Relaxed point defects in Ca2GeO4 (Pnma)

Each is one defect in a periodic cell, named by the atoms that it adds and removes. Nearby atoms may have rearranged, and its site needn't be the most stable one. Unless it was free, the lattice is the bulk crystal's, which may come from another functional.

One O vacancy (Ca32Ge16O63), relaxed in HSE06:
111
Lattice="0 -6.7849 -10.4815 0 6.7849 -10.4815 11.4308 6.7849 0" pbc="T T T"
Ca 11.428 6.784 -20.956
Ca 2.424 1.696 -18.34
Ca 5.775 3.451 -18.304
Ca 8.925 5.095 -18.293
O 0.501 1.696 -17.197
O 9.556 7.085 -17.192
O 6.777 5.1 -17.077
O 1.06 -1.689 -16.952
O 3.869 0.309 -16.916
O 6.244 1.696 -16.884
O 3.869 3.084 -16.916
Ge 4.627 1.696 -16.123
Ca 8.241 1.696 -15.673
Ca 3.194 5.102 -15.746
Ca 11.41 6.777 -15.695
Ge 6.803 5.104 -15.329
O 7.565 3.692 -14.587
O 5.184 5.094 -14.598
O 7.581 6.486 -14.567
O 10.367 8.481 -14.459
O 4.655 1.696 -14.384
O 1.87 -3.091 -14.219
O 1.859 -0.3 -14.226
O 1.859 3.692 -14.226
O 10.91 5.081 -14.197
Ge 1.1 -1.7 -13.455
Ge 1.1 5.092 -13.455
Ca 5.708 -0.005 -13.098
Ca 2.515 1.696 -13.131
Ca 5.708 3.397 -13.098
Ca 8.909 5.092 -13.051
Ca 5.686 6.811 -13.031
Ge 10.338 1.696 -12.725
Ge 10.341 8.481 -12.717
O 0.52 -5.089 -11.973
O 9.567 0.302 -11.959
O 0.53 1.696 -11.976
O 9.567 3.091 -11.959
O 9.58 7.082 -11.955
O 9.58 9.88 -11.955
O 6.78 -1.683 -11.84
O 6.78 5.075 -11.84
O 1.064 -1.697 -11.713
O 1.064 5.09 -11.713
O 3.878 -3.703 -11.579
O 3.853 0.3 -11.61
O 6.235 1.696 -11.595
O 3.853 3.093 -11.61
O 3.878 7.095 -11.579
O 6.252 8.481 -11.58
Ge 4.619 1.696 -10.845
Ge 4.647 8.481 -10.642
Ca 3.209 -1.729 -10.521
Ca 0.009 0 -10.467
Ca 0.009 3.393 -10.467
Ca 11.428 3.393 -10.475
Ca 3.209 5.122 -10.521
Ca 8.222 8.481 -10.456
Ca 8.231 1.696 -10.444
Ge 6.812 -1.689 -10.102
Ge 6.812 5.081 -10.102
O 5.199 -1.698 -9.341
O 7.579 -0.295 -9.335
O 7.579 3.687 -9.335
O 5.199 5.091 -9.341
O 7.581 6.475 -9.328
O 7.581 10.487 -9.328
O 10.371 1.696 -9.215
O 10.378 8.481 -9.224
O 4.656 1.696 -9.103
O 1.858 -3.108 -8.969
O 1.87 -0.31 -8.977
O 1.87 3.703 -8.977
O 10.913 5.085 -8.961
O 1.858 6.5 -8.969
O 10.913 11.878 -8.961
Ge 1.098 -1.7 -8.213
Ge 1.098 5.092 -8.213
Ca 2.521 1.696 -7.888
Ca 5.715 0.014 -7.849
Ca 5.715 3.378 -7.849
Ca 8.925 5.082 -7.812
Ca 5.775 6.727 -7.822
Ge 10.316 1.696 -7.475
Ge 10.339 8.481 -7.484
O 0.525 1.696 -6.737
O 9.556 3.093 -6.71
O 9.57 7.086 -6.718
O 9.57 9.876 -6.718
O 6.777 5.078 -6.595
O 1.06 -1.703 -6.471
O 3.853 0.302 -6.365
O 3.853 3.09 -6.365
O 6.234 1.696 -6.338
Ge 4.616 1.696 -5.588
Ca 3.194 5.076 -5.264
Ca 0.013 0.007 -5.222
Ca 8.217 1.696 -5.169
Ca 0.013 3.386 -5.222
Ca 11.41 3.4 -5.214
Ge 6.803 5.074 -4.847
O 7.581 3.691 -4.085
O 5.184 5.083 -4.116
O 7.565 6.486 -4.106
O 10.363 8.481 -3.985
O 4.65 1.696 -3.853
O 1.87 -0.302 -3.738
O 10.91 5.096 -3.715
Ca 2.572 1.696 -2.565
Ca 8.909 5.086 -2.57
Ca 5.686 3.367 -2.549
